Relaxed point defects in ZnGeTeO6 (P321)

Each is one defect in a periodic cell, named by the atoms that it adds and removes. Nearby atoms may have rearranged, and its site needn't be the most stable one. Unless it was free, the lattice is the bulk crystal's, which may come from another functional.

Ge in place of one O atom (Ge10O53Te9Zn9, charge -1, atomic moments summing to 0.9 μB), loosely relaxed in r2SCAN:
81
Lattice="8.4855 0 -4.5525 -4.2428 7.3487 -4.5525 4.2428 7.3487 4.5525" pbc="T T T"
O 1.438 9.006 -5.858
O 7.232 3.848 -5.807
O 4.247 4.183 -5.825
O -0.249 6.517 -5.764
O 4.256 8.924 -5.758
O 7.085 8.921 -5.822
O 5.799 11.651 -5.768
O 5.663 6.531 -5.68
O 2.795 6.559 -5.647
Zn 5.833 4.634 -4.684
Te 8.475 0.007 -4.553
Te 4.245 7.441 -4.602
Zn 5.785 10.168 -4.565
Zn 1.146 7.364 -4.544
O 5.614 8.5 -3.616
O 7.084 0.793 -3.506
O -2.873 8.142 -3.484
O 2.82 8.195 -3.453
O 8.493 13.15 -3.449
O 5.719 3.085 -3.313
O 8.514 3.22 -3.305
O 2.973 3.465 -3.315
O 7.078 5.49 -3.34
O 1.43 5.644 -3.269
O -1.385 5.734 -3.301
O -0.23 8.18 -3.316
O 8.266 8.305 -3.328
O 1.473 10.354 -3.301
O 4.147 10.701 -3.302
O 7.267 10.878 -3.32
O 5.647 13.044 -3.29
O 4.379 5.707 -3.048
Ge 6.757 7.767 -2.373
Ge 7.189 2.247 -2.323
Te 4.227 2.42 -2.307
Te -0.019 4.89 -2.256
Te 8.544 4.853 -2.264
Ge -1.646 7.337 -2.294
Ge 2.945 9.62 -2.258
Te -0.014 9.765 -2.258
Te 8.577 9.927 -2.313
Ge 7.158 12.503 -2.279
Te 4.229 12.279 -2.234
Ge 2.848 5.038 -2.146
Ge 5.767 5.778 -1.808
O 9.947 9.045 -1.301
O 2.866 1.569 -1.245
O 7.33 3.803 -1.227
O 1.422 4.231 -1.2
O 8.3 6.418 -1.242
O -0.25 6.465 -1.215
O 1.42 9.016 -1.236
O 7.182 9.154 -1.238
O 2.941 11.299 -1.232
O -0.032 11.388 -1.219
O 5.732 11.661 -1.235
O 0.032 1.566 -1.1
O 4.053 3.925 -1.144
O 11.34 6.574 -1.062
O 4.24 9.043 -1.111
O 1.352 13.889 -1.068
O 2.687 6.51 -1.031
Zn 1.609 2.653 0.029
Zn 1.123 7.321 0.003
Te 4.253 7.33 -0.021
Zn 9.584 7.321 -0.044
Zn 5.775 10.073 0.031
Zn 1.554 12.043 -0.025
Zn 5.701 4.635 0.278
O 2.876 8.12 1.076
O 4.237 5.738 1.229
O 5.634 8.228 1.162
O 8.257 8.195 1.207
O 1.562 10.436 1.19
O 2.981 3.42 1.273
O 1.456 5.661 1.275
O 7.07 5.787 1.291
O 4.208 10.617 1.253
Ge 3 9.558 2.249
Ge 2.967 5.087 2.323
Ge 6.805 7.374 2.287

Ge in place of one Zn atom (Ge10O54Te9Zn8, charge +2), loosely relaxed in r2SCAN:
81
Lattice="8.4855 0 -4.5525 -4.2428 7.3487 -4.5525 4.2428 7.3487 4.5525" pbc="T T T"
O 7.127 8.911 -5.948
O 7.225 3.889 -5.774
O 4.21 4.085 -5.843
O 1.408 8.908 -5.76
O 5.762 11.645 -5.781
O -0.086 6.546 -5.652
O 5.571 6.516 -5.652
O 2.779 6.601 -5.57
O 4.277 8.915 -5.628
Ge 1.218 7.347 -4.555
Zn 5.811 10.054 -4.564
Zn 5.809 4.605 -4.532
Te 4.276 7.345 -4.545
O 4.262 5.771 -3.471
O -2.858 8.148 -3.478
O 2.776 8.104 -3.536
O -0.086 8.162 -3.466
O 5.592 8.162 -3.458
O 7.123 0.762 -3.437
O 7.229 10.792 -3.352
O 8.499 13.125 -3.448
O 5.756 2.986 -3.266
O 8.451 3.259 -3.271
O 2.99 3.479 -3.338
O -1.423 5.741 -3.3
O 7.08 5.729 -3.259
O 1.403 5.791 -3.349
O 8.227 8.188 -3.342
O 1.544 10.422 -3.349
O 4.209 10.626 -3.245
O 5.676 13.04 -3.25
Te 0.026 9.812 -2.373
Ge 7.22 2.226 -2.268
Te 4.217 2.448 -2.291
Te -0.034 4.903 -2.268
Ge 2.969 5.117 -2.279
Ge -1.696 7.307 -2.292
Ge 6.841 7.337 -2.262
Te 8.488 9.783 -2.319
Ge 7.193 12.418 -2.308
Te 8.488 4.889 -2.229
Ge 2.941 9.635 -2.246
Te 4.278 12.248 -2.192
O 2.816 1.619 -1.269
O 4.217 4.077 -1.273
O 1.506 4.359 -1.291
O -0.259 6.507 -1.263
O 7.095 8.944 -1.279
O 1.424 9.014 -1.313
O 9.917 9.013 -1.276
O -0.037 11.417 -1.311
O 7.233 3.858 -1.202
O 8.238 6.479 -1.199
O 2.999 11.269 -1.176
O 5.782 11.647 -1.201
O 0.013 1.584 -1.086
O 5.604 6.541 -1.076
O 2.859 6.581 -1.118
O 11.362 6.568 -1.084
O 4.247 8.916 -1.122
O 1.386 13.9 -1.081
Te 0.003 0.002 -0.003
Zn 1.518 2.737 -0.016
Zn 5.829 4.69 -0.005
Zn 1.106 7.338 0
Te 4.226 7.348 -0.011
Zn 9.612 7.357 -0.007
Zn 5.818 10.025 -0.001
Zn 1.51 11.973 -0.005
O 4.26 5.773 1.078
O 2.854 8.125 1.071
O 5.582 8.172 1.071
O 2.993 3.444 1.169
O 1.504 10.372 1.212
O 1.427 5.67 1.273
O 8.236 8.196 1.254
O 4.213 10.624 1.268
O 7.132 5.789 1.386
Ge 2.949 5.108 2.264
Ge 6.78 7.398 2.27
Ge 2.946 9.583 2.268

Ge in place of one Te atom (Ge10O54Te8Zn9, charge -2), relaxed in r2SCAN:
81
Lattice="8.4855 0 -4.5525 -4.2428 7.3487 -4.5525 4.2428 7.3487 4.5525" pbc="T T T"
O 7.217 3.908 -5.752
O 4.203 4.082 -5.844
O -0.223 6.492 -5.753
O 7.091 8.946 -5.843
O 1.435 9.015 -5.844
O 5.735 11.643 -5.753
O 5.61 6.545 -5.62
O 2.864 6.565 -5.621
O 4.254 8.933 -5.621
Zn 5.786 4.657 -4.556
Te 4.242 7.347 -4.553
Zn 1.141 7.355 -4.555
Zn 5.801 10.029 -4.556
O 7.127 0.765 -3.476
O 4.249 5.769 -3.456
O -2.901 8.139 -3.475
O 2.872 8.131 -3.456
O 5.605 8.142 -3.455
O 8.499 13.137 -3.476
O 5.733 3.043 -3.353
O -0.231 8.208 -3.353
O 7.224 10.79 -3.352
O 8.445 3.276 -3.27
O 2.975 3.45 -3.339
O -1.385 5.742 -3.271
O 1.434 5.685 -3.257
O 7.086 5.745 -3.257
O 8.251 8.198 -3.34
O 1.501 10.394 -3.34
O 4.207 10.61 -3.257
O 5.666 13.022 -3.271
Ge 7.203 2.179 -2.343
Te 4.244 2.422 -2.335
Ge 2.942 5.085 -2.265
Ge -1.713 7.368 -2.343
Ge 6.852 7.352 -2.265
Ge 2.933 9.605 -2.265
Te -0.023 9.808 -2.335
Te 8.508 9.811 -2.335
Ge 7.237 12.495 -2.343
Te -0.007 4.906 -2.22
Te 8.482 4.889 -2.22
Te 4.253 12.247 -2.22
O 2.856 1.606 -1.284
O 4.216 4.067 -1.297
O 1.415 9.011 -1.297
O 7.099 8.964 -1.297
O 9.909 9.017 -1.285
O -0.037 11.42 -1.285
O 7.212 3.875 -1.226
O 1.502 4.302 -1.203
O -0.25 6.513 -1.227
O 8.25 6.498 -1.203
O 2.976 11.243 -1.202
O 5.766 11.654 -1.226
O 0.01 1.562 -1.083
O 2.872 6.567 -1.09
O 5.604 6.551 -1.089
O 11.37 6.575 -1.083
O 4.251 8.925 -1.09
O 1.349 13.906 -1.083
Zn 1.497 2.595 0.004
Zn 5.811 4.651 -0.007
Zn 1.123 7.337 -0.007
Te 4.242 7.348 0.009
Zn 9.728 7.351 0.005
Zn 5.793 10.052 -0.005
Zn 1.497 12.098 0.003
O 4.254 5.758 1.068
O 2.86 8.133 1.068
O 5.613 8.153 1.069
O 2.957 3.471 1.218
O 8.242 8.172 1.217
O 1.528 10.399 1.217
O 1.416 5.682 1.295
O 7.097 5.732 1.297
O 4.214 10.626 1.296
Ge 2.951 5.161 2.332
Ge 6.783 7.324 2.334
Ge 2.993 9.559 2.333
Ge 4.242 7.347 4.544

Ge in place of one Te atom (Ge10O54Te8Zn9, charge -1, atomic moments summing to 0.9 μB), relaxed in r2SCAN:
81
Lattice="8.4855 0 -4.5525 -4.2428 7.3487 -4.5525 4.2428 7.3487 4.5525" pbc="T T T"
O 7.22 3.897 -5.752
O 4.206 4.085 -5.847
O -0.239 6.495 -5.752
O 7.088 8.946 -5.845
O 1.435 9.013 -5.846
O 5.744 11.655 -5.75
O 5.601 6.541 -5.632
O 2.864 6.575 -5.635
O 4.261 8.929 -5.633
Zn 5.789 4.659 -4.554
Te 4.242 7.349 -4.551
Zn 1.14 7.352 -4.554
Zn 5.798 10.032 -4.554
O 7.14 0.777 -3.478
O 4.249 5.768 -3.463
O -2.895 8.121 -3.479
O 2.869 8.131 -3.462
O 5.606 8.145 -3.46
O 8.475 13.138 -3.49
O 5.745 3.037 -3.354
O -0.244 8.201 -3.354
O 7.223 10.801 -3.352
O 8.456 3.274 -3.263
O 2.979 3.453 -3.342
O -1.394 5.735 -3.264
O 1.431 5.683 -3.257
O 7.09 5.746 -3.256
O 8.248 8.2 -3.341
O 1.5 10.388 -3.342
O 4.206 10.613 -3.257
O 5.664 13.033 -3.264
Ge 7.202 2.208 -2.318
Te 4.245 2.43 -2.334
Ge 2.944 5.089 -2.268
Ge -1.689 7.353 -2.315
Ge 6.848 7.353 -2.267
Ge 2.935 9.602 -2.267
Te -0.018 9.803 -2.333
Te 8.501 9.809 -2.334
Ge 7.217 12.48 -2.319
Te -0.004 4.898 -2.221
Te 8.486 4.896 -2.22
Te 4.243 12.247 -2.221
O 2.851 1.607 -1.29
O 4.218 4.07 -1.298
O 1.416 9.007 -1.297
O 7.095 8.966 -1.297
O 9.912 9.013 -1.289
O -0.034 11.422 -1.289
O 7.219 3.881 -1.219
O 1.504 4.298 -1.204
O -0.249 6.504 -1.22
O 8.255 6.503 -1.203
O 2.97 11.244 -1.202
O 5.758 11.66 -1.221
O -0.01 1.558 -1.069
O 2.871 6.564 -1.086
O 5.608 6.551 -1.086
O 11.382 6.565 -1.079
O 4.249 8.928 -1.086
O 1.353 13.922 -1.074
Zn 1.508 2.612 0
Zn 5.808 4.65 -0.005
Zn 1.124 7.339 -0.005
Te 4.243 7.347 0.004
Zn 9.71 7.351 0.004
Zn 5.795 10.052 -0.006
Zn 1.506 12.078 0.004
O 4.26 5.763 1.08
O 2.863 8.122 1.083
O 5.605 8.155 1.08
O 2.959 3.46 1.211
O 8.249 8.18 1.211
O 1.521 10.398 1.212
O 1.425 5.685 1.295
O 7.09 5.737 1.295
O 4.214 10.618 1.296
Ge 2.952 5.133 2.307
Ge 6.803 7.336 2.307
Ge 2.977 9.571 2.312
Ge 4.242 7.348 4.547
